Relaxed surfaces of Sr8Ti7O24 (P-1)

Miller indices refer to the conventional cell with roughly a = 3.9 Å, b = 7.8 Å, c = 31.0 Å, alpha = 93.6°, beta = 91.5°, gamma = 90.0°. A slab's termination, or an adsorbate's site, needn't be the most stable one. Unless it was free, the lattice is the bulk crystal's, which may come from another functional.

A (113) slab (192 O, 64 Sr and 56 Ti atoms), relaxed in r2SCAN+U with the first 162 atoms held:
312
Lattice="8.7338 0 0 4.0925 33.4945 0 0 0 30.6395" pbc="T T F"
Ti 8.667 0.366 11.927
O 8.858 14.935 11.946
Sr 10.144 31.725 12.006
Ti 7.523 29.588 12.089
O 11.89 29.588 12.089
O 2.097 10.746 12.232
Sr 4.903 27.45 12.172
O 3.48 8.431 12.296
Sr 8.397 23.171 12.338
O 6.633 25.305 12.271
Ti 11.021 25.315 12.251
O 3.987 13.59 12.439
Ti 5.784 21.044 12.416
O 6.951 4.215 12.494
O 5.34 6.45 12.514
Sr 3.161 18.864 12.491
O 10.11 21.029 12.455
O 4.868 16.691 12.629
Ti 9.306 16.813 12.575
O 8.781 2.17 12.67
O 5.789 33.458 12.686
Sr 6.544 14.384 12.795
O 7.602 31.389 12.848
O 9.265 29.185 12.871
O 11.079 27.108 13.029
O 9.857 11.446 13.064
O 4.008 24.899 13.052
Ti 5.134 8.227 13.235
O 9.617 8.289 13.173
O 7.485 20.6 13.223
O 5.837 22.823 13.214
Sr 2.539 6.146 13.31
O 4.326 4.01 13.358
Ti 8.646 3.982 13.383
O 2.233 16.281 13.382
O 9.346 18.541 13.427
Sr 6.038 1.857 13.465
O 11.897 33.217 13.533
O 4.982 10.251 13.646
Sr 4.891 31.074 13.633
Ti 7.506 33.209 13.553
Sr 7.563 10.554 13.68
O 6.64 28.937 13.717
Ti 11.007 28.937 13.717
Sr 10.358 13.825 13.754
O 4.205 14.128 13.788
Sr 8.388 26.8 13.801
Ti 5.773 24.665 13.88
O 10.117 24.656 13.901
O 8.575 5.837 14.007
Ti 9.274 20.397 14.05
Sr 3.149 22.522 13.968
O 6.954 8.097 14.052
Sr 6.648 18.233 14.124
O 4.86 20.369 14.076
O 3.35 1.556 14.219
O 1.702 3.779 14.211
Ti 4.053 16.152 14.198
O 8.304 16.089 14.26
O 8.064 12.933 14.37
O 10.934 30.765 14.404
O 9.271 32.974 14.381
Sr 2.643 9.995 14.638
O 5.677 26.484 14.586
O 4.014 28.688 14.562
O 7.49 24.415 14.748
O 4.319 7.687 14.804
O 9.14 22.209 14.763
Sr 6.026 5.514 14.942
Ti 8.615 7.566 14.858
O 3.847 17.929 14.919
O 10.97 20.164 14.939
Ti 3.403 3.335 15.018
O 7.811 3.349 14.978
O 5.2 10.789 14.995
Sr 0.79 1.208 15.095
O 5.707 15.948 15.137
O 7.09 13.633 15.201
O 6.646 32.568 15.163
Ti 10.992 32.558 15.183
Ti 5.756 28.285 15.344
O 10.123 28.285 15.344
Sr 8.376 30.423 15.262
Sr 11.87 26.148 15.427
O 9.063 9.443 15.487
O 4.866 24.003 15.526
Ti 9.254 24.013 15.506
O 1.712 7.128 15.551
Sr 6.629 21.868 15.594
O 5.183 2.913 15.75
O 2.219 12.287 15.694
Sr 10.127 17.562 15.746
Ti 4.016 19.742 15.671
O 8.342 19.727 15.711
O 3.573 5.148 15.769
Ti 7.538 15.51 15.83
O 7.013 0.868 15.926
O 3.1 15.389 15.885
O 4.021 32.156 15.941
Sr 4.776 13.081 16.051
O 7.497 27.883 16.127
O 5.834 30.087 16.103
O 8.089 10.144 16.319
O 10.975 23.596 16.308
O 9.311 25.806 16.285
O 7.849 6.987 16.429
Ti 3.366 6.924 16.49
O 5.718 19.298 16.478
O 4.069 21.521 16.469
O 2.559 2.708 16.613
Ti 6.879 2.679 16.639
Sr 0.771 4.844 16.565
O 9.199 14.979 16.637
Sr 4.27 0.554 16.72
O 7.579 17.239 16.682
Ti 5.739 31.906 16.808
O 10.129 31.915 16.788
O 3.214 8.948 16.901
Sr 5.795 9.251 16.935
Sr 11.857 29.771 16.888
Sr 8.59 12.523 17.009
O 2.438 12.826 17.043
O 4.872 27.634 16.972
Ti 9.239 27.634 16.972
Ti 4.005 23.362 17.136
Sr 6.62 25.497 17.056
Sr 10.115 21.22 17.224
O 8.349 23.354 17.156
O 6.807 4.535 17.262
O 5.187 6.795 17.307
O 3.093 19.066 17.331
Ti 7.507 19.095 17.305
Sr 4.88 16.931 17.379
O 1.583 0.253 17.475
O 8.668 2.477 17.466
Ti 2.285 14.85 17.454
O 6.536 14.787 17.515
O 6.296 11.63 17.625
O 7.503 31.672 17.636
O 9.167 29.463 17.659
O 3.91 25.182 17.841
O 10.981 27.386 17.817
Sr 9.609 8.693 17.894
O 7.373 20.906 18.018
O 5.723 23.113 18.003
Ti 6.847 6.264 18.114
O 2.552 6.385 18.059
O 6.043 2.047 18.234
Sr 4.258 4.212 18.198
O 2.079 16.627 18.175
O 9.202 18.861 18.194
Ti 1.636 2.032 18.273
O 3.432 9.487 18.25
O 3.939 14.646 18.393
O 4.878 31.266 18.418
Ti 9.224 31.256 18.438
Sr 11.849 33.4 18.351
O 5.323 12.331 18.457
Sr 6.608 29.121 18.517
Ti 3.988 26.983 18.6
O 8.355 26.983 18.6
Sr 10.102 24.845 18.682
O 0.951 1.097 7.549
O 6.028 5.456 7.462
O 8.505 30.221 7.69
O 3.475 18.841 7.782
O 3.286 25.871 7.893
O 6.85 21.691 7.994
Sr 4.644 3.781 8.572
O 10.637 16.517 8.615
Ti 7.082 6.074 8.685
Sr 12.144 33.167 8.682
Ti 1.833 1.854 8.81
O 6.252 1.894 8.827
Sr 5.08 20.201 8.824
Sr 6.875 28.819 8.856
O 2.083 3.717 9.046
Sr 10.422 24.404 9.039
Ti 9.405 30.928 8.964
O 5.085 31.163 8.953
Ti 2.7 18.062 9.103
Ti 4.166 26.647 9.145
O 8.757 5.378 9.165
O 6.988 7.82 9.229
O 6.026 14.966 9.187
O 8.557 26.919 9.156
O 3.513 1.269 9.27
Ti 7.658 22.382 9.334
O 3.37 22.453 9.33
O 11.096 30.411 9.44
O 9.507 32.75 9.373
O 5.068 9.692 9.487
Sr 8.441 16.065 9.479
O 6.886 18.173 9.534
O 4.299 28.481 9.534
O 5.848 26.119 9.624
O 7.819 24.209 9.725
O 9.348 21.865 9.808
O 2.869 12.671 9.893
Ti 5.305 1.032 10.101
O 6.177 5.305 10.124
Ti 6.716 9.563 10.062
Sr 3.405 15.011 10.136
Ti 1.638 5.295 10.151
Sr 4.381 7.474 10.176
O 6.906 11.535 10.227
O 4.134 17.52 10.17
O 11.141 19.8 10.164
Ti 4.184 30.305 10.222
O 0.861 1.224 10.263
Sr 7.763 3.146 10.339
Ti 7.681 26.023 10.408
O 8.437 30.315 10.422
Sr 9.429 12.026 10.508
O 6.079 15.451 10.494
Sr 6.693 32.393 10.48
O 1.761 7.15 10.612
Ti 11.173 21.594 10.602
O 3.194 26.063 10.614
O 8.866 9.463 10.727
Sr 10.203 28.107 10.673
O 3.527 5.144 10.78
O 6.662 21.784 10.788
Sr 4.908 23.783 10.847
Ti 5.898 17.55 10.89
O 5.067 2.893 10.987
O 9.766 14.373 10.955
O 9.962 17.466 11.026
Sr 8.544 19.518 10.972
Sr 4.437 11.541 11.143
O 12.663 32.184 11.073
O 6.942 0.825 11.157
O 7.374 27.884 11.295
O 5.798 30.084 11.305
O 10.902 23.622 11.451
O 9.277 25.81 11.502
Ti 1.564 8.872 11.641
O 7.058 12.003 11.625
O 0.903 4.628 11.654
Sr 7.751 6.861 11.746
O 6.25 8.895 11.673
O 5.642 19.298 11.686
Ti 5.147 4.603 11.769
O 4.026 21.506 11.752
O 4.286 0.352 11.855
Sr 2.648 2.427 11.933
O 7.463 17.238 11.987
Sr 4.854 20.573 18.728
O 1.681 3.916 18.793
O 8.667 6.046 18.827
O 7.012 8.362 18.837
O 3.079 22.704 18.817
O 3.442 1.876 18.93
Sr 8.413 16.346 18.885
Ti 5.791 14.214 19.004
O 6.578 18.341 19.002
Ti 7.374 22.639 18.955
O 9.226 11.161 19.134
O 10 14.151 19.117
Ti 10.89 18.441 19.088
O 9.314 33.147 19.195
O 11.01 30.948 19.312
O 4.117 28.807 19.442
Sr 3.105 11.438 19.483
O 5.83 26.711 19.451
Sr 7.703 3.494 19.623
O 6.141 5.637 19.624
O 7.654 24.462 19.667
O 0.745 1.461 19.811
Ti 1.58 5.491 19.773
O 9.173 22.169 19.758
O 8.29 30.471 19.842
O 3.914 17.841 19.891
O 11.193 20.167 19.891
Ti 3.984 30.583 19.888
Ti 4.817 1.373 20.022
O 7.25 13.438 19.979
O 11.858 26.247 20.003
Sr 6.767 10.785 20.118
O 5.857 15.76 20.115
Sr 10.12 28.415 20.082
Ti 7.644 26.198 20.22
Sr 6.768 32.479 20.183
O 1.777 7.562 20.311
Sr 4.423 7.786 20.309
O 7.035 8.394 20.283
O 6.41 21.887 20.261
Ti 10.93 21.97 20.268
O 3.378 5.228 20.426
Ti 9.064 13.327 20.45
Ti 5.659 17.613 20.432
O 9.884 17.665 20.414
Sr 4.656 24.202 20.431
Sr 8.106 19.84 20.544
O 4.619 10.174 20.612
O 9.484 11.46 20.569
O 5.518 3.013 20.737
Sr 2.62 15.729 20.656
O 5.861 26.445 20.909
O 0.621 4.734 21.139
O 4.834 31.334 21.181
O 3.747 0.826 21.312
O 9.7 8.071 21.273
O 8.872 26.76 21.268
O 2.955 22.851 21.532
Sr 7.72 6.502 21.572
Sr 2.063 2.661 21.662
Ti 4.681 4.594 21.659
O 9.705 14.25 21.743
O 6.406 18.48 21.704
O 5.523 6.045 22.275
O 3.686 3.833 22.838

A (113) slab (192 O, 64 Sr and 56 Ti atoms), relaxed in r2SCAN+U with the first 162 atoms held:
312
Lattice="8.7338 0 0 4.0925 33.4945 0 0 0 30.6395" pbc="T T F"
Ti 8.667 0.366 11.927
O 8.858 14.935 11.946
Sr 10.144 31.725 12.006
Ti 7.523 29.588 12.089
O 11.89 29.588 12.089
O 2.097 10.746 12.232
Sr 4.903 27.45 12.172
O 3.48 8.431 12.296
Sr 8.397 23.171 12.338
O 6.633 25.305 12.271
Ti 11.021 25.315 12.251
O 3.987 13.59 12.439
Ti 5.784 21.044 12.416
O 6.951 4.215 12.494
O 5.34 6.45 12.514
Sr 3.161 18.864 12.491
O 10.11 21.029 12.455
O 4.868 16.691 12.629
Ti 9.306 16.813 12.575
O 8.781 2.17 12.67
O 5.789 33.458 12.686
Sr 6.544 14.384 12.795
O 7.602 31.389 12.848
O 9.265 29.185 12.871
O 11.079 27.108 13.029
O 9.857 11.446 13.064
O 4.008 24.899 13.052
Ti 5.134 8.227 13.235
O 9.617 8.289 13.173
O 7.485 20.6 13.223
O 5.837 22.823 13.214
Sr 2.539 6.146 13.31
O 4.326 4.01 13.358
Ti 8.646 3.982 13.383
O 2.233 16.281 13.382
O 9.346 18.541 13.427
Sr 6.038 1.857 13.465
O 11.897 33.217 13.533
O 4.982 10.251 13.646
Sr 4.891 31.074 13.633
Ti 7.506 33.209 13.553
Sr 7.563 10.554 13.68
O 6.64 28.937 13.717
Ti 11.007 28.937 13.717
Sr 10.358 13.825 13.754
O 4.205 14.128 13.788
Sr 8.388 26.8 13.801
Ti 5.773 24.665 13.88
O 10.117 24.656 13.901
O 8.575 5.837 14.007
Ti 9.274 20.397 14.05
Sr 3.149 22.522 13.968
O 6.954 8.097 14.052
Sr 6.648 18.233 14.124
O 4.86 20.369 14.076
O 3.35 1.556 14.219
O 1.702 3.779 14.211
Ti 4.053 16.152 14.198
O 8.304 16.089 14.26
O 8.064 12.933 14.37
O 10.934 30.765 14.404
O 9.271 32.974 14.381
Sr 2.643 9.995 14.638
O 5.677 26.484 14.586
O 4.014 28.688 14.562
O 7.49 24.415 14.748
O 4.319 7.687 14.804
O 9.14 22.209 14.763
Sr 6.026 5.514 14.942
Ti 8.615 7.566 14.858
O 3.847 17.929 14.919
O 10.97 20.164 14.939
Ti 3.403 3.335 15.018
O 7.811 3.349 14.978
O 5.2 10.789 14.995
Sr 0.79 1.208 15.095
O 5.707 15.948 15.137
O 7.09 13.633 15.201
O 6.646 32.568 15.163
Ti 10.992 32.558 15.183
Ti 5.756 28.285 15.344
O 10.123 28.285 15.344
Sr 8.376 30.423 15.262
Sr 11.87 26.148 15.427
O 9.063 9.443 15.487
O 4.866 24.003 15.526
Ti 9.254 24.013 15.506
O 1.712 7.128 15.551
Sr 6.629 21.868 15.594
O 5.183 2.913 15.75
O 2.219 12.287 15.694
Sr 10.127 17.562 15.746
Ti 4.016 19.742 15.671
O 8.342 19.727 15.711
O 3.573 5.148 15.769
Ti 7.538 15.51 15.83
O 7.013 0.868 15.926
O 3.1 15.389 15.885
O 4.021 32.156 15.941
Sr 4.776 13.081 16.051
O 7.497 27.883 16.127
O 5.834 30.087 16.103
O 8.089 10.144 16.319
O 10.975 23.596 16.308
O 9.311 25.806 16.285
O 7.849 6.987 16.429
Ti 3.366 6.924 16.49
O 5.718 19.298 16.478
O 4.069 21.521 16.469
O 2.559 2.708 16.613
Ti 6.879 2.679 16.639
Sr 0.771 4.844 16.565
O 9.199 14.979 16.637
Sr 4.27 0.554 16.72
O 7.579 17.239 16.682
Ti 5.739 31.906 16.808
O 10.129 31.915 16.788
O 3.214 8.948 16.901
Sr 5.795 9.251 16.935
Sr 11.857 29.771 16.888
Sr 8.59 12.523 17.009
O 2.438 12.826 17.043
O 4.872 27.634 16.972
Ti 9.239 27.634 16.972
Ti 4.005 23.362 17.136
Sr 6.62 25.497 17.056
Sr 10.115 21.22 17.224
O 8.349 23.354 17.156
O 6.807 4.535 17.262
O 5.187 6.795 17.307
O 3.093 19.066 17.331
Ti 7.507 19.095 17.305
Sr 4.88 16.931 17.379
O 1.583 0.253 17.475
O 8.668 2.477 17.466
Ti 2.285 14.85 17.454
O 6.536 14.787 17.515
O 6.296 11.63 17.625
O 7.503 31.672 17.636
O 9.167 29.463 17.659
O 3.91 25.182 17.841
O 10.981 27.386 17.817
Sr 9.609 8.693 17.894
O 7.373 20.906 18.018
O 5.723 23.113 18.003
Ti 6.847 6.264 18.114
O 2.552 6.385 18.059
O 6.043 2.047 18.234
Sr 4.258 4.212 18.198
O 2.079 16.627 18.175
O 9.202 18.861 18.194
Ti 1.636 2.032 18.273
O 3.432 9.487 18.25
O 3.939 14.646 18.393
O 4.878 31.266 18.418
Ti 9.224 31.256 18.438
Sr 11.849 33.4 18.351
O 5.323 12.331 18.457
Sr 6.608 29.121 18.517
Ti 3.988 26.983 18.6
O 8.355 26.983 18.6
Sr 10.102 24.845 18.682
O 0.951 1.097 7.549
O 6.029 5.455 7.462
O 8.504 30.221 7.69
O 3.467 18.842 7.785
O 3.284 25.872 7.893
O 6.847 21.688 7.997
Sr 4.644 3.781 8.572
O 10.635 16.515 8.619
Ti 7.082 6.073 8.685
Sr 12.143 33.168 8.682
Ti 1.833 1.854 8.81
O 6.252 1.893 8.827
Sr 5.077 20.201 8.828
Sr 6.875 28.82 8.857
O 2.084 3.717 9.046
Sr 10.42 24.405 9.04
Ti 9.405 30.928 8.964
O 5.085 31.162 8.953
Ti 2.695 18.062 9.11
Ti 4.165 26.647 9.145
O 8.757 5.376 9.165
O 6.989 7.819 9.228
O 6.041 14.961 9.19
O 8.558 26.919 9.156
O 3.513 1.268 9.27
Ti 7.657 22.382 9.333
O 3.369 22.453 9.33
O 11.096 30.41 9.44
O 9.507 32.75 9.373
O 5.071 9.692 9.486
Sr 8.441 16.057 9.488
O 6.885 18.168 9.534
O 4.298 28.481 9.535
O 5.848 26.119 9.623
O 7.817 24.208 9.724
O 9.347 21.865 9.807
O 2.875 12.667 9.889
Ti 5.305 1.032 10.101
O 6.177 5.304 10.123
Ti 6.718 9.563 10.062
Sr 3.403 15.008 10.141
Ti 1.639 5.295 10.151
Sr 4.381 7.474 10.176
O 6.907 11.535 10.228
O 4.131 17.522 10.171
O 11.139 19.801 10.166
Ti 4.184 30.306 10.222
O 0.861 1.224 10.263
Sr 7.763 3.146 10.34
Ti 7.681 26.024 10.408
O 8.438 30.314 10.422
Sr 9.432 12.025 10.508
O 6.062 15.45 10.496
Sr 6.693 32.393 10.48
O 1.761 7.15 10.612
Ti 11.173 21.596 10.604
O 3.195 26.062 10.614
O 8.867 9.463 10.726
Sr 10.203 28.107 10.673
O 3.527 5.144 10.78
O 6.662 21.784 10.788
Sr 4.909 23.784 10.847
Ti 5.897 17.548 10.891
O 5.068 2.893 10.987
O 9.773 14.369 10.961
O 9.963 17.467 11.024
Sr 8.542 19.518 10.971
Sr 4.439 11.54 11.143
O 12.664 32.183 11.073
O 6.942 0.824 11.157
O 7.375 27.883 11.295
O 5.798 30.083 11.304
O 10.902 23.621 11.451
O 9.277 25.809 11.501
Ti 1.565 8.872 11.641
O 7.06 12.005 11.625
O 0.903 4.628 11.654
Sr 7.751 6.861 11.747
O 6.251 8.895 11.672
O 5.642 19.298 11.685
Ti 5.147 4.603 11.769
O 4.026 21.506 11.751
O 4.286 0.352 11.855
Sr 2.648 2.427 11.933
O 7.464 17.237 11.986
Sr 4.853 20.573 18.728
O 1.681 3.916 18.792
O 8.668 6.047 18.826
O 7.004 8.362 18.837
O 3.079 22.703 18.816
O 3.442 1.876 18.932
Sr 8.412 16.346 18.885
Ti 5.791 14.214 19.004
O 6.577 18.34 19.001
Ti 7.373 22.639 18.955
O 9.225 11.159 19.132
O 10.001 14.147 19.117
Ti 10.89 18.441 19.089
O 9.315 33.145 19.193
O 11.011 30.947 19.311
O 5.828 26.709 19.45
O 4.117 28.806 19.442
Sr 3.098 11.446 19.473
Sr 7.705 3.496 19.623
O 6.14 5.633 19.623
O 7.654 24.462 19.667
O 0.747 1.461 19.811
Ti 1.582 5.493 19.772
O 9.173 22.169 19.757
O 8.29 30.471 19.841
O 3.914 17.84 19.891
O 11.193 20.167 19.891
Ti 3.985 30.583 19.887
Ti 4.82 1.372 20.022
O 7.25 13.436 19.977
O 11.857 26.247 20.003
Sr 6.766 10.776 20.113
O 5.859 15.759 20.116
Sr 10.121 28.414 20.082
Ti 7.644 26.198 20.219
Sr 6.767 32.482 20.183
O 1.783 7.556 20.324
Sr 4.433 7.783 20.311
O 7.043 8.393 20.289
O 6.411 21.887 20.261
Ti 10.93 21.97 20.268
O 3.38 5.217 20.427
Ti 9.063 13.324 20.45
Ti 5.659 17.612 20.432
O 9.883 17.664 20.414
Sr 4.655 24.204 20.43
Sr 8.104 19.841 20.545
O 4.611 10.181 20.609
O 9.482 11.455 20.568
O 5.523 3.009 20.737
Sr 2.619 15.728 20.656
O 5.861 26.445 20.908
O 0.623 4.735 21.136
O 4.835 31.333 21.18
O 3.751 0.825 21.312
O 8.872 26.759 21.267
O 1.044 8.023 21.362
O 2.954 22.853 21.531
Sr 7.733 6.513 21.576
Sr 2.074 2.671 21.654
Ti 4.692 4.593 21.658
O 9.702 14.249 21.742
O 6.405 18.481 21.704
O 5.534 6.046 22.272
O 3.7 3.832 22.84

A (10-1) slab (144 O, 48 Sr and 42 Ti atoms), relaxed in r2SCAN+U with the first 87 atoms held:
234
Lattice="7.7988 0 0 -1.9479 31.2201 0 0 0 27.9832" pbc="T T F"
O -0.004 0.52 11.776
O 3.895 0.52 11.776
Sr 0.002 29.794 11.941
Sr 3.899 29.792 11.941
O 1.946 27.85 12.13
O 5.844 27.847 12.129
O -0.337 14.347 12.345
O 4.212 14.278 12.312
Sr 0.005 25.895 12.273
Sr 3.908 25.899 12.273
Sr 3.911 17.729 12.461
O 5.841 23.95 12.48
O 1.942 23.961 12.482
Sr 0.015 21.987 12.598
Sr 3.912 21.968 12.604
O 5.861 12.178 12.698
O 1.954 12.52 12.672
O 3.76 10.412 12.843
Ti -0.034 12.346 12.786
Ti 3.863 12.336 12.788
O 5.858 20.015 12.845
O 1.909 20.062 12.848
O 0.146 10.427 12.854
O 1.949 8.353 13.039
O 5.851 8.584 13.02
Ti -0.017 8.477 13.082
Ti 3.874 8.47 13.081
O 3.572 15.312 13.119
O 0.331 15.418 13.096
O -0.1 6.532 13.205
O 3.999 6.527 13.203
Sr 0.011 17.955 13.178
O 5.847 4.492 13.386
Ti -0.014 4.585 13.408
Ti 3.888 4.586 13.408
O 1.947 4.672 13.371
O 0.081 2.639 13.556
O 3.811 2.638 13.555
O 1.944 0.61 13.739
Ti -0.005 0.693 13.732
Ti 3.894 0.693 13.732
O 5.844 0.776 13.725
O 2.029 29.968 13.908
O 5.76 29.967 13.908
O 3.894 27.933 14.093
Ti 1.952 28.019 14.055
Ti 5.855 28.021 14.056
O -0.006 28.113 14.078
Sr 5.83 14.65 14.285
O 2.268 17.293 14.345
O 1.842 26.079 14.261
O 5.941 26.074 14.258
O 5.509 17.188 14.367
O -0.011 24.021 14.443
Ti 1.967 24.135 14.382
Ti 5.857 24.129 14.382
O 3.891 24.253 14.424
O 3.931 12.543 14.615
O -0.017 12.59 14.618
O 2.08 22.194 14.621
O 5.695 22.179 14.609
Ti 1.978 20.27 14.676
Ti 5.875 20.26 14.677
O 3.887 20.086 14.791
O -0.02 20.427 14.766
Sr 1.928 10.638 14.859
Sr 5.825 10.618 14.865
O 3.899 8.644 14.981
O 0 8.656 14.984
Sr 1.93 14.877 15.003
O 6.177 18.259 15.118
Sr 1.933 6.707 15.19
Sr 5.835 6.71 15.19
O 1.628 18.328 15.152
O -0.004 4.759 15.334
O 3.895 4.756 15.333
Sr 1.941 2.813 15.522
Sr 5.839 2.812 15.522
O -0.007 0.866 15.687
O 3.893 0.866 15.687
Sr -0.001 30.14 15.852
Sr 3.897 30.139 15.852
O 1.943 28.196 16.041
O 5.841 28.193 16.04
O 4.209 14.624 16.223
Sr 0.003 26.242 16.184
Sr 3.905 26.245 16.184
O 3.824 13.669 7.703
O 3.895 0.055 7.847
O 7.792 0.056 7.847
Sr 1.94 1.865 7.959
Sr 5.841 1.867 7.957
O 1.945 27.507 8.201
O 5.849 27.503 8.201
Sr -0.003 29.371 8.221
Sr 3.899 29.367 8.226
O -0.278 13.918 8.379
O 5.841 23.642 8.545
O 1.952 23.666 8.538
Sr -0.003 25.492 8.578
Sr 3.911 25.494 8.562
O 1.866 12.007 8.821
O 5.795 12.01 8.843
Ti 0.065 12.077 8.934
Ti 3.938 12.186 8.876
O 1.859 19.856 8.889
O 5.952 19.967 8.892
Sr 3.943 21.482 8.868
Sr 0.023 21.617 8.88
O -0.052 10.062 9.021
O 3.853 10.053 8.976
Sr 0.595 17.377 8.992
O 1.935 4.056 9.128
O 5.837 4.055 9.127
O 1.906 8.07 9.112
O 5.818 8.064 9.116
O 3.806 14.132 9.075
O 0.45 14.966 9.081
Ti 0.001 8.271 9.246
Ti 3.901 8.29 9.221
O -0.023 6.107 9.338
O 3.873 6.104 9.331
O -0.008 2.23 9.409
O 3.886 2.23 9.407
Ti -0.012 4.35 9.539
Ti 3.888 4.351 9.536
Ti -0.009 0.283 9.782
O 1.943 0.283 9.834
Ti 3.896 0.285 9.781
O 5.843 0.308 9.836
O 1.971 29.603 10.004
O 5.821 29.603 10.003
Ti 1.947 27.615 10.095
Ti 5.854 27.609 10.099
O 3.897 27.631 10.151
O -0.001 27.71 10.151
Sr 6.005 14.411 10.252
O 6.442 16.892 10.282
O 1.894 25.738 10.338
O 5.906 25.737 10.338
Ti 1.972 23.722 10.419
Ti 5.843 23.696 10.434
O 2.482 16.914 10.457
O 0.004 23.737 10.493
O 3.899 23.897 10.499
O -0.009 12.291 10.734
Ti 5.929 19.792 10.675
Ti 1.985 19.858 10.702
O 2.058 21.867 10.687
O 5.753 21.865 10.726
Sr 5.797 10.399 10.85
O 3.87 12.132 10.792
O 3.894 19.858 10.846
Sr 1.982 10.392 10.867
Sr 2.008 14.405 10.939
O 0.019 20.091 10.87
O -0.011 8.26 11.07
O 3.882 8.276 11.058
O 1.667 17.934 11.144
Sr 1.94 6.495 11.215
Sr 5.831 6.515 11.22
O 6.066 17.931 11.225
O -0.005 4.293 11.346
O 3.892 4.294 11.345
Sr 1.943 2.443 11.662
Sr 5.841 2.446 11.662
O -0.336 14.753 16.263
Sr 3.906 18.047 16.333
O 1.925 24.305 16.379
O 5.841 24.304 16.372
Sr 0.006 22.386 16.593
Sr 3.898 22.391 16.571
O 5.843 12.549 16.661
Ti 3.877 12.647 16.713
Ti -0.023 12.666 16.709
O 1.939 13.004 16.669
O 0.167 10.846 16.781
O 3.711 10.823 16.779
O 1.982 20.32 16.815
O 5.784 20.293 16.79
O 5.839 9.022 16.919
Ti -0.022 8.73 17.049
Ti 3.895 8.726 17.049
O 1.938 8.77 16.988
O -0.109 6.93 17.094
O 3.977 6.924 17.094
O 3.582 15.643 17.076
O 1.933 5.03 17.233
O 0.271 15.75 17.165
O 5.832 4.933 17.254
Sr 0.029 18.296 17.288
Ti 0.066 0.997 17.531
Ti 3.962 0.998 17.532
O -0.015 2.879 17.477
O 3.832 2.878 17.478
Ti -0.026 4.772 17.526
Ti 3.884 4.773 17.527
O 1.9 0.942 17.598
O 5.798 0.972 17.596
O 1.907 30.263 17.783
O 5.787 30.262 17.781
Ti 2.001 28.393 17.863
Ti 5.901 28.393 17.862
O -0.051 28.329 17.965
O 3.848 28.308 17.969
Sr 5.824 14.846 18.064
O 1.886 26.382 18.129
O 5.823 26.378 18.119
Ti 5.875 24.547 18.188
Ti 1.981 24.553 18.194
O -0.043 24.387 18.325
O 3.86 24.456 18.297
O 5.431 17.447 18.435
O 5.748 22.47 18.424
O 2.286 17.485 18.53
Ti 5.858 20.67 18.53
O 1.996 22.477 18.464
Sr 1.937 10.716 18.598
Sr 5.836 10.82 18.595
O -0.04 13.043 18.556
O 3.913 13.02 18.564
Sr 1.927 14.636 18.565
Ti 1.929 20.677 18.559
O -0.025 20.61 18.723
Sr 1.932 6.833 18.94
O -0.03 9.123 18.906
O 3.91 9.113 18.907
Sr 5.83 6.826 18.966
O 3.892 20.37 18.997
O -0.012 5.383 19.2
O 3.877 5.381 19.201
O 6.146 18.551 19.167
O 1.634 18.619 19.273
Sr 3.903 18.299 20.04
